Relaxed crystal structures

AsCl2F (Pnma), relaxed in r2SCAN:
{"group": "Pnma", "cell": {"a": 7.789, "b": 8.849, "c": 6.095}, "sites": [["As", "4c", 0.0123, 0.25, 0.0412], ["Cl", "8d", 0.1188, 0.0653, 0.2403], ["F", "4c", 0.1752, 0.25, 0.8455]]}

Cd2AsI (Pna21), relaxed in r2SCAN:
{"group": "Pna2_1", "cell": {"a": 7.979, "b": 9.101, "c": 7.504}, "sites": [["Cd", "4a", 0.0454, 0.0821, 0], ["Cd", "4a", 0.0885, 0.6609, 0.0851], ["As", "4a", 0.1027, 0.1243, 0.6688], ["I", "4a", 0.0936, 0.6268, 0.67]]}

Cd2AsI (I-42d), relaxed in r2SCAN:
{"group": "I-42d", "cell": {"a": 6.479, "c": 12.979}, "sites": [["Cd", "8d", 0.1759, 0.25, 0.125], ["As", "4a", 0, 0, 0], ["I", "4b", 0, 0, 0.5]]}
